Relaxed structures from a DFT study of the reaction BH3(g) → BH2* + H* (dissociative adsorption) at two neighbouring atoms of a step's edge (bare Si and bare Si) on otherwise H-covered 4H-SiC(000-1) with bilayer steps

They can include metastable forms and reference structures, such as a clean host or a free molecule. Learned potentials proposed many of the starting structures, and made any amorphous part.

A slab (BC80H73Si80), relaxed in r2SCAN+rVV10 with the first 96 atoms held:
234
Lattice="12.2996 0 0 0 21.3035 0 0 0 22.5" pbc="T T F"
H 0 0 6
H 3.075 0 6
H 6.15 0 6
H 9.225 0 6
H 1.537 2.663 6
H 4.612 2.663 6
H 7.687 2.663 6
H 10.762 2.663 6
H 0 5.326 6
H 3.075 5.326 6
H 6.15 5.326 6
H 9.225 5.326 6
H 1.537 7.989 6
H 4.612 7.989 6
H 7.687 7.989 6
H 10.762 7.989 6
H 0 10.652 6
H 3.075 10.652 6
H 6.15 10.652 6
H 9.225 10.652 6
H 1.537 13.315 6
H 4.612 13.315 6
H 7.687 13.315 6
H 10.762 13.315 6
H 0 15.978 6
H 3.075 15.978 6
H 6.15 15.978 6
H 9.225 15.978 6
H 1.537 18.641 6
H 4.612 18.641 6
H 7.687 18.641 6
H 10.762 18.641 6
Si 0 0 7.49
Si 3.075 0 7.49
Si 6.15 0 7.49
Si 9.225 0 7.49
Si 1.537 2.663 7.49
Si 4.612 2.663 7.49
Si 7.687 2.663 7.49
Si 10.762 2.663 7.49
Si 0 5.326 7.49
Si 3.075 5.326 7.49
Si 6.15 5.326 7.49
Si 9.225 5.326 7.49
Si 1.537 7.989 7.49
Si 4.612 7.989 7.49
Si 7.687 7.989 7.49
Si 10.762 7.989 7.49
Si 0 10.652 7.49
Si 3.075 10.652 7.49
Si 6.15 10.652 7.49
Si 9.225 10.652 7.49
Si 1.537 13.315 7.49
Si 4.612 13.315 7.49
Si 7.687 13.315 7.49
Si 10.762 13.315 7.49
Si 0 15.978 7.49
Si 3.075 15.978 7.49
Si 6.15 15.978 7.49
Si 9.225 15.978 7.49
Si 1.537 18.641 7.49
Si 4.612 18.641 7.49
Si 7.687 18.641 7.49
Si 10.762 18.641 7.49
C 0 1.775 8.117
C 3.075 1.775 8.117
C 6.15 1.775 8.117
C 9.225 1.775 8.117
C 1.537 4.438 8.117
C 4.612 4.438 8.117
C 7.687 4.438 8.117
C 10.762 4.438 8.117
C 0 7.101 8.117
C 3.075 7.101 8.117
C 6.15 7.101 8.117
C 9.225 7.101 8.117
C 1.537 9.764 8.117
C 4.612 9.764 8.117
C 7.687 9.764 8.117
C 10.762 9.764 8.117
C 0 12.427 8.117
C 3.075 12.427 8.117
C 6.15 12.427 8.117
C 9.225 12.427 8.117
C 1.537 15.09 8.117
C 4.612 15.09 8.117
C 7.687 15.09 8.117
C 10.762 15.09 8.117
C 0 17.753 8.117
C 3.075 17.753 8.117
C 6.15 17.753 8.117
C 9.225 17.753 8.117
C 1.537 20.416 8.117
C 4.612 20.416 8.117
C 7.687 20.416 8.117
C 10.762 20.416 8.117
Si 0 1.779 10.002
Si 3.074 1.778 10.002
Si 6.15 1.779 10.003
Si 9.224 1.78 10.002
Si 1.539 4.439 10
Si 4.612 4.435 9.988
Si 7.684 4.441 10
Si 10.761 4.44 9.998
Si -0.001 7.1 10
Si 3.08 7.095 9.995
Si 6.144 7.103 10
Si 9.22 7.102 10.002
Si 1.538 9.757 10.005
Si 4.63 9.768 10.002
Si 7.677 9.754 10.011
Si 10.759 9.757 10.003
Si 0 12.418 10.001
Si 3.075 12.43 9.993
Si 6.155 12.43 9.995
Si 9.222 12.417 10.002
Si 1.536 15.092 10.007
Si 4.613 15.095 10.007
Si 7.69 15.092 10.007
Si 10.762 15.085 10.009
Si 3.074 17.749 10.013
Si 6.151 17.749 10.013
Si 9.226 17.747 10.014
Si 12.298 17.747 10.013
Si 1.537 20.423 9.986
Si 4.612 20.423 9.986
Si 7.688 20.423 9.986
Si 10.762 20.424 9.986
C 4.607 6.204 10.547
C 1.536 0.889 10.591
C 4.612 0.889 10.591
C 7.687 0.889 10.591
C 10.762 0.89 10.59
C 0 3.555 10.591
C 3.075 3.553 10.59
C 6.148 3.554 10.59
C 9.223 3.555 10.591
C 1.54 6.217 10.586
C 7.682 6.216 10.587
C 10.761 6.215 10.582
C 0.003 8.871 10.636
C 3.09 8.869 10.648
C 9.222 8.871 10.637
C 1.543 11.528 10.634
C 7.682 11.528 10.635
C 10.762 11.529 10.633
C 4.614 11.554 10.613
C 0.002 14.19 10.63
C 3.073 14.203 10.625
C 6.152 14.204 10.626
C 9.224 14.19 10.63
C -0.001 19.537 10.567
C 3.074 19.538 10.567
C 6.15 19.538 10.567
C 9.225 19.537 10.567
C 6.141 8.866 10.653
C 1.536 16.87 10.662
C 4.612 16.872 10.662
C 7.689 16.87 10.663
C 10.762 16.863 10.664
H 4.614 6.161 11.638
H 1.537 0.883 11.692
H 4.612 0.883 11.692
H 7.687 0.884 11.692
H 10.762 0.884 11.692
H -0.001 3.558 11.693
H 3.082 3.559 11.691
H 6.142 3.563 11.691
H 9.224 3.559 11.693
H 1.54 6.199 11.687
H 7.674 6.201 11.687
H 10.76 6.197 11.681
H 0 19.584 11.661
H 3.075 19.585 11.66
H 6.15 19.585 11.66
H 9.225 19.585 11.661
Si 0.001 8.843 12.516
Si 9.211 8.85 12.52
Si 3.176 8.969 12.506
Si 1.555 11.508 12.523
Si 7.67 11.494 12.529
Si 10.76 11.502 12.524
Si 4.618 11.619 12.493
Si 0.004 14.164 12.519
Si 3.064 14.204 12.512
Si 6.162 14.202 12.513
Si 9.221 14.163 12.519
Si 6.058 8.837 12.568
Si 10.763 16.833 12.566
Si 1.531 16.857 12.563
Si 4.613 16.858 12.563
Si 7.694 16.856 12.563
H 9.235 7.444 13.032
H 12.285 7.439 13.032
H 3.732 7.526 13.083
C 1.57 9.674 13.142
C 7.656 9.692 13.139
C 10.763 9.72 13.125
C 4.615 9.916 13.105
C 0.007 12.374 13.122
C 3.063 12.442 13.109
C 6.165 12.441 13.112
C 9.218 12.379 13.12
C 10.763 15.035 13.117
C 1.528 15.068 13.114
C 4.613 15.066 13.11
C 7.698 15.067 13.115
C 3.072 17.612 13.311
C 6.153 17.612 13.311
C 9.232 17.605 13.314
C 12.293 17.606 13.313
H 3.069 18.703 13.304
H 6.156 18.703 13.304
H 9.252 18.695 13.301
H 12.274 18.696 13.301
H 5.223 6.08 13.408
B 5.176 7.269 13.566
H 1.566 9.713 14.24
H 7.682 9.71 14.239
H 10.761 9.726 14.224
H 4.598 9.901 14.202
H 0.004 12.388 14.222
H 3.091 12.439 14.209
H 6.136 12.437 14.211
H 9.222 12.391 14.221
H 10.763 15.027 14.218
H 1.535 15.053 14.215
H 4.613 15.052 14.211
H 7.691 15.052 14.215
H -0.001 17.305 14.37
H 3.073 17.308 14.367
H 6.153 17.308 14.367
H 9.227 17.304 14.37
H 5.016 7.619 14.71

A slab (BC80H73Si80), relaxed in r2SCAN+rVV10 with the first 96 atoms held:
234
Lattice="12.2996 0 0 0 21.3035 0 0 0 22.5" pbc="T T F"
H 0 0 6
H 3.075 0 6
H 6.15 0 6
H 9.225 0 6
H 1.537 2.663 6
H 4.612 2.663 6
H 7.687 2.663 6
H 10.762 2.663 6
H 0 5.326 6
H 3.075 5.326 6
H 6.15 5.326 6
H 9.225 5.326 6
H 1.537 7.989 6
H 4.612 7.989 6
H 7.687 7.989 6
H 10.762 7.989 6
H 0 10.652 6
H 3.075 10.652 6
H 6.15 10.652 6
H 9.225 10.652 6
H 1.537 13.315 6
H 4.612 13.315 6
H 7.687 13.315 6
H 10.762 13.315 6
H 0 15.978 6
H 3.075 15.978 6
H 6.15 15.978 6
H 9.225 15.978 6
H 1.537 18.641 6
H 4.612 18.641 6
H 7.687 18.641 6
H 10.762 18.641 6
Si 0 0 7.49
Si 3.075 0 7.49
Si 6.15 0 7.49
Si 9.225 0 7.49
Si 1.537 2.663 7.49
Si 4.612 2.663 7.49
Si 7.687 2.663 7.49
Si 10.762 2.663 7.49
Si 0 5.326 7.49
Si 3.075 5.326 7.49
Si 6.15 5.326 7.49
Si 9.225 5.326 7.49
Si 1.537 7.989 7.49
Si 4.612 7.989 7.49
Si 7.687 7.989 7.49
Si 10.762 7.989 7.49
Si 0 10.652 7.49
Si 3.075 10.652 7.49
Si 6.15 10.652 7.49
Si 9.225 10.652 7.49
Si 1.537 13.315 7.49
Si 4.612 13.315 7.49
Si 7.687 13.315 7.49
Si 10.762 13.315 7.49
Si 0 15.978 7.49
Si 3.075 15.978 7.49
Si 6.15 15.978 7.49
Si 9.225 15.978 7.49
Si 1.537 18.641 7.49
Si 4.612 18.641 7.49
Si 7.687 18.641 7.49
Si 10.762 18.641 7.49
C 0 1.775 8.117
C 3.075 1.775 8.117
C 6.15 1.775 8.117
C 9.225 1.775 8.117
C 1.537 4.438 8.117
C 4.612 4.438 8.117
C 7.687 4.438 8.117
C 10.762 4.438 8.117
C 0 7.101 8.117
C 3.075 7.101 8.117
C 6.15 7.101 8.117
C 9.225 7.101 8.117
C 1.537 9.764 8.117
C 4.612 9.764 8.117
C 7.687 9.764 8.117
C 10.762 9.764 8.117
C 0 12.427 8.117
C 3.075 12.427 8.117
C 6.15 12.427 8.117
C 9.225 12.427 8.117
C 1.537 15.09 8.117
C 4.612 15.09 8.117
C 7.687 15.09 8.117
C 10.762 15.09 8.117
C 0 17.753 8.117
C 3.075 17.753 8.117
C 6.15 17.753 8.117
C 9.225 17.753 8.117
C 1.537 20.416 8.117
C 4.612 20.416 8.117
C 7.687 20.416 8.117
C 10.762 20.416 8.117
Si 0 1.779 10.002
Si 3.075 1.779 10.002
Si 6.15 1.779 10.002
Si 9.225 1.779 10.002
Si 1.537 4.44 9.997
Si 4.613 4.44 9.997
Si 7.687 4.441 9.999
Si 10.762 4.441 9.999
Si 3.075 7.103 10.001
Si 6.151 7.104 9.998
Si 9.225 7.104 10
Si 12.298 7.104 9.998
Si 1.541 9.759 10.004
Si 4.609 9.759 10.004
Si 7.687 9.761 10
Si 10.762 9.761 10
Si 0 12.422 9.998
Si 3.075 12.423 9.998
Si 6.149 12.422 9.998
Si 9.225 12.422 9.999
Si 1.537 15.089 10.008
Si 4.612 15.089 10.008
Si 7.687 15.089 10.008
Si 10.762 15.089 10.008
Si 0 17.747 10.014
Si 3.075 17.747 10.014
Si 6.15 17.747 10.014
Si 9.225 17.747 10.014
Si 1.537 20.423 9.986
Si 4.612 20.422 9.986
Si 7.687 20.422 9.986
Si 10.762 20.422 9.986
C 1.537 0.889 10.591
C 4.612 0.889 10.591
C 7.687 0.889 10.59
C 10.762 0.889 10.591
C 0 3.554 10.591
C 3.075 3.555 10.591
C 6.15 3.554 10.591
C 9.225 3.555 10.591
C 1.534 6.215 10.576
C 4.616 6.215 10.576
C 7.687 6.216 10.583
C 10.762 6.216 10.583
C 0 8.873 10.633
C 3.075 8.867 10.645
C 6.15 8.873 10.633
C 9.225 8.874 10.632
C 1.538 11.534 10.629
C 4.611 11.534 10.629
C 7.687 11.533 10.63
C 10.762 11.533 10.631
C 0 14.195 10.628
C 3.075 14.196 10.628
C 6.15 14.195 10.628
C 9.225 14.194 10.629
C 0 19.537 10.567
C 3.075 19.537 10.567
C 6.15 19.537 10.567
C 9.225 19.537 10.567
C 1.537 16.867 10.663
C 4.612 16.867 10.663
C 7.687 16.867 10.663
C 10.762 16.867 10.664
H 1.537 0.883 11.692
H 4.612 0.883 11.692
H 7.687 0.883 11.692
H 10.762 0.883 11.692
H 0.001 3.558 11.692
H 3.075 3.56 11.692
H 6.149 3.558 11.692
H 9.225 3.558 11.693
H 1.524 6.191 11.673
H 4.626 6.191 11.674
H 7.687 6.201 11.682
H 10.763 6.201 11.683
H 0 19.584 11.661
H 3.075 19.584 11.661
H 6.15 19.584 11.661
H 9.225 19.584 11.661
Si 3.074 8.85 12.541
Si 0.003 8.877 12.513
Si 6.147 8.876 12.513
Si 9.225 8.867 12.512
Si 1.539 11.525 12.518
Si 4.611 11.524 12.518
Si 7.686 11.517 12.521
Si 10.763 11.517 12.521
Si -0.001 14.177 12.516
Si 3.075 14.178 12.516
Si 6.15 14.176 12.516
Si 9.225 14.174 12.517
Si 1.537 16.846 12.564
Si 4.613 16.846 12.564
Si 7.688 16.844 12.564
Si 10.762 16.845 12.564
H 0.03 7.472 13.045
H 6.122 7.472 13.045
H 9.224 7.465 13.037
C 7.688 9.734 13.122
C 10.762 9.734 13.122
C 1.531 9.754 13.123
C 4.619 9.752 13.124
C 3.075 12.405 13.116
C 6.151 12.402 13.116
C 9.225 12.397 13.117
C 12.298 12.402 13.116
C 1.537 15.053 13.114
C 4.613 15.053 13.114
C 7.688 15.052 13.115
C 10.761 15.052 13.115
H 3.066 5.999 13.29
C -0.001 17.603 13.313
C 3.075 17.603 13.313
C 6.15 17.603 13.313
C 9.225 17.603 13.313
H 3.075 18.694 13.3
H 6.151 18.694 13.3
H 9.225 18.694 13.3
H 12.298 18.693 13.301
B 3.068 7.148 13.616
H 7.687 9.738 14.221
H 10.762 9.738 14.221
H 1.522 9.756 14.223
H 4.628 9.755 14.223
H 0.001 12.409 14.217
H 3.075 12.41 14.216
H 6.148 12.408 14.217
H 9.225 12.405 14.218
H 1.537 15.041 14.215
H 4.613 15.041 14.215
H 7.687 15.04 14.216
H 10.762 15.04 14.216
H 0 17.302 14.369
H 3.075 17.303 14.369
H 6.15 17.303 14.369
H 9.225 17.303 14.369
H 3.063 7.357 14.8

A slab (BC80H73Si80), relaxed in r2SCAN+rVV10 with the first 96 atoms held:
234
Lattice="12.2996 0 0 0 21.3035 0 0 0 22.5" pbc="T T F"
H 0 0 6
H 3.075 0 6
H 6.15 0 6
H 9.225 0 6
H 1.537 2.663 6
H 4.612 2.663 6
H 7.687 2.663 6
H 10.762 2.663 6
H 0 5.326 6
H 3.075 5.326 6
H 6.15 5.326 6
H 9.225 5.326 6
H 1.537 7.989 6
H 4.612 7.989 6
H 7.687 7.989 6
H 10.762 7.989 6
H 0 10.652 6
H 3.075 10.652 6
H 6.15 10.652 6
H 9.225 10.652 6
H 1.537 13.315 6
H 4.612 13.315 6
H 7.687 13.315 6
H 10.762 13.315 6
H 0 15.978 6
H 3.075 15.978 6
H 6.15 15.978 6
H 9.225 15.978 6
H 1.537 18.641 6
H 4.612 18.641 6
H 7.687 18.641 6
H 10.762 18.641 6
Si 0 0 7.49
Si 3.075 0 7.49
Si 6.15 0 7.49
Si 9.225 0 7.49
Si 1.537 2.663 7.49
Si 4.612 2.663 7.49
Si 7.687 2.663 7.49
Si 10.762 2.663 7.49
Si 0 5.326 7.49
Si 3.075 5.326 7.49
Si 6.15 5.326 7.49
Si 9.225 5.326 7.49
Si 1.537 7.989 7.49
Si 4.612 7.989 7.49
Si 7.687 7.989 7.49
Si 10.762 7.989 7.49
Si 0 10.652 7.49
Si 3.075 10.652 7.49
Si 6.15 10.652 7.49
Si 9.225 10.652 7.49
Si 1.537 13.315 7.49
Si 4.612 13.315 7.49
Si 7.687 13.315 7.49
Si 10.762 13.315 7.49
Si 0 15.978 7.49
Si 3.075 15.978 7.49
Si 6.15 15.978 7.49
Si 9.225 15.978 7.49
Si 1.537 18.641 7.49
Si 4.612 18.641 7.49
Si 7.687 18.641 7.49
Si 10.762 18.641 7.49
C 0 1.775 8.117
C 3.075 1.775 8.117
C 6.15 1.775 8.117
C 9.225 1.775 8.117
C 1.537 4.438 8.117
C 4.612 4.438 8.117
C 7.687 4.438 8.117
C 10.762 4.438 8.117
C 0 7.101 8.117
C 3.075 7.101 8.117
C 6.15 7.101 8.117
C 9.225 7.101 8.117
C 1.537 9.764 8.117
C 4.612 9.764 8.117
C 7.687 9.764 8.117
C 10.762 9.764 8.117
C 0 12.427 8.117
C 3.075 12.427 8.117
C 6.15 12.427 8.117
C 9.225 12.427 8.117
C 1.537 15.09 8.117
C 4.612 15.09 8.117
C 7.687 15.09 8.117
C 10.762 15.09 8.117
C 0 17.753 8.117
C 3.075 17.753 8.117
C 6.15 17.753 8.117
C 9.225 17.753 8.117
C 1.537 20.416 8.117
C 4.612 20.416 8.117
C 7.687 20.416 8.117
C 10.762 20.416 8.117
Si 0 1.779 10.002
Si 3.074 1.778 10.002
Si 6.15 1.779 10.003
Si 9.224 1.78 10.002
Si 1.539 4.439 10
Si 4.612 4.435 9.988
Si 7.684 4.441 10
Si 10.761 4.44 9.998
Si -0.001 7.1 10
Si 3.08 7.095 9.995
Si 6.144 7.103 10
Si 9.22 7.102 10.002
Si 1.538 9.757 10.005
Si 4.63 9.768 10.002
Si 7.677 9.754 10.011
Si 10.759 9.757 10.003
Si 0 12.418 10.001
Si 3.075 12.43 9.993
Si 6.155 12.43 9.995
Si 9.222 12.417 10.002
Si 1.536 15.092 10.007
Si 4.613 15.095 10.007
Si 7.69 15.092 10.007
Si 10.762 15.085 10.009
Si 3.074 17.749 10.013
Si 6.151 17.749 10.013
Si 9.226 17.747 10.014
Si 12.298 17.747 10.013
Si 1.537 20.423 9.986
Si 4.612 20.423 9.986
Si 7.688 20.423 9.986
Si 10.762 20.424 9.986
C 4.607 6.204 10.547
C 1.536 0.889 10.59
C 4.612 0.889 10.591
C 7.687 0.889 10.591
C 10.762 0.89 10.59
C 0 3.555 10.591
C 3.075 3.553 10.59
C 6.148 3.554 10.59
C 9.223 3.555 10.591
C 1.54 6.217 10.586
C 7.682 6.216 10.587
C 10.761 6.215 10.582
C 0.003 8.871 10.636
C 3.09 8.869 10.648
C 9.222 8.871 10.637
C 1.543 11.528 10.634
C 7.682 11.528 10.635
C 10.762 11.529 10.633
C 4.614 11.554 10.613
C 0.002 14.19 10.63
C 3.073 14.203 10.625
C 6.152 14.204 10.626
C 9.224 14.19 10.63
C -0.001 19.537 10.567
C 3.074 19.538 10.566
C 6.15 19.538 10.567
C 9.225 19.537 10.567
C 6.141 8.866 10.653
C 1.536 16.87 10.662
C 4.612 16.872 10.662
C 7.689 16.87 10.663
C 10.762 16.863 10.664
H 4.614 6.162 11.638
H 1.537 0.883 11.692
H 4.612 0.883 11.692
H 7.687 0.884 11.692
H 10.762 0.884 11.692
H -0.001 3.558 11.693
H 3.082 3.559 11.691
H 6.142 3.563 11.691
H 9.224 3.559 11.693
H 1.54 6.199 11.687
H 7.674 6.201 11.687
H 10.76 6.197 11.681
H 0 19.584 11.661
H 3.075 19.585 11.66
H 6.15 19.585 11.66
H 9.225 19.585 11.661
Si 0.001 8.843 12.516
Si 9.211 8.85 12.52
Si 3.176 8.969 12.506
Si 1.555 11.508 12.523
Si 7.67 11.494 12.529
Si 10.76 11.502 12.524
Si 4.618 11.619 12.493
Si 0.004 14.164 12.519
Si 3.065 14.204 12.512
Si 6.162 14.202 12.513
Si 9.221 14.163 12.519
Si 6.058 8.837 12.568
Si 10.763 16.833 12.566
Si 1.531 16.857 12.563
Si 4.613 16.858 12.563
Si 7.694 16.856 12.563
H 9.235 7.444 13.033
H 12.285 7.439 13.032
H 3.733 7.526 13.083
C 1.57 9.674 13.142
C 7.656 9.692 13.139
C 10.763 9.72 13.125
C 4.615 9.916 13.105
C 0.007 12.374 13.121
C 3.063 12.442 13.109
C 6.165 12.441 13.112
C 9.218 12.379 13.12
C 10.763 15.035 13.117
C 1.528 15.068 13.114
C 4.613 15.066 13.11
C 7.698 15.067 13.115
C 3.072 17.612 13.311
C 6.153 17.612 13.311
C 9.232 17.605 13.313
C 12.293 17.606 13.313
H 3.069 18.703 13.303
H 6.156 18.703 13.303
H 9.252 18.695 13.301
H 12.274 18.696 13.301
H 5.224 6.08 13.408
B 5.177 7.269 13.566
H 1.566 9.713 14.24
H 7.682 9.71 14.239
H 10.761 9.726 14.224
H 4.598 9.9 14.202
H 0.004 12.388 14.222
H 3.091 12.439 14.209
H 6.136 12.437 14.211
H 9.222 12.391 14.221
H 10.763 15.027 14.218
H 1.535 15.053 14.215
H 4.613 15.052 14.211
H 7.691 15.052 14.215
H -0.001 17.305 14.37
H 3.073 17.309 14.367
H 6.153 17.309 14.367
H 9.227 17.304 14.37
H 5.017 7.619 14.71
